Relaxed structures: SrFI on PdS2

In the stack, the two sheets are strained by up to about 3% to share a cell.

The stack (F16I16Pd10S20Sr16), relaxed in r2SCAN+rVV10:
78
Lattice="12.0249 0 0 0.1071 12.1044 0 0 0 24.8011" pbc="T T F"
S 1.004 3.2 6.935
S 5.804 0.763 6.97
S 10.376 1.492 6.957
S 5.587 3.904 6.975
S 8.243 5.596 6.979
S 0.804 6.34 6.956
S 3.456 8.023 6.98
S 8.035 8.751 6.965
S 10.695 10.441 6.978
S 3.233 11.168 6.987
Pd 12.023 0.001 7.646
Pd 3.617 1.208 7.641
Pd 7.24 2.419 7.665
Pd 10.857 3.635 7.654
Pd 2.447 4.845 7.653
Pd 6.064 6.047 7.654
Pd 9.682 7.259 7.653
Pd 1.281 8.473 7.666
Pd 4.89 9.685 7.653
Pd 8.518 10.89 7.655
S 8.903 0.928 8.32
S 1.434 1.669 8.279
S 4.096 3.343 8.318
S 8.674 4.082 8.35
S 11.35 5.781 8.316
S 3.888 6.502 8.342
S 6.541 8.196 8.307
S 11.121 8.914 8.33
S 6.341 11.343 8.322
S 1.753 10.621 8.352
I 4.87 4.729 11.845
I 1.865 7.732 11.802
I 7.92 7.729 11.848
I 4.898 10.746 11.84
I 10.925 10.788 11.822
I 1.847 1.681 11.903
I 7.812 1.686 11.85
I 10.868 4.684 11.866
Sr 4.835 1.682 13.481
Sr 10.841 1.679 13.48
Sr 1.855 4.714 13.477
Sr 7.865 4.71 13.476
Sr 4.885 7.736 13.471
Sr 10.901 7.737 13.472
Sr 1.904 10.755 13.472
Sr 7.919 10.76 13.472
F 0.307 0.166 14.805
F 3.319 0.165 14.803
F 6.322 0.167 14.801
F 9.325 0.169 14.797
F 0.336 3.198 14.802
F 3.347 3.202 14.805
F 6.348 3.198 14.8
F 9.352 3.194 14.804
F 0.364 6.225 14.8
F 3.367 6.226 14.796
F 6.376 6.225 14.803
F 9.384 6.222 14.801
F 0.389 9.248 14.794
F 3.393 9.244 14.799
F 6.402 9.248 14.795
F 9.411 9.252 14.8
Sr 1.827 1.682 16.121
Sr 7.838 1.683 16.127
Sr 4.86 4.71 16.127
Sr 10.871 4.708 16.125
Sr 1.879 7.735 16.129
Sr 7.893 7.735 16.125
Sr 4.912 10.76 16.126
Sr 10.925 10.762 16.128
I 4.833 1.683 17.756
I 10.845 1.683 17.756
I 1.853 4.709 17.756
I 7.866 4.709 17.757
I 4.886 7.735 17.756
I 10.899 7.735 17.756
I 1.907 10.761 17.756
I 7.919 10.761 17.756
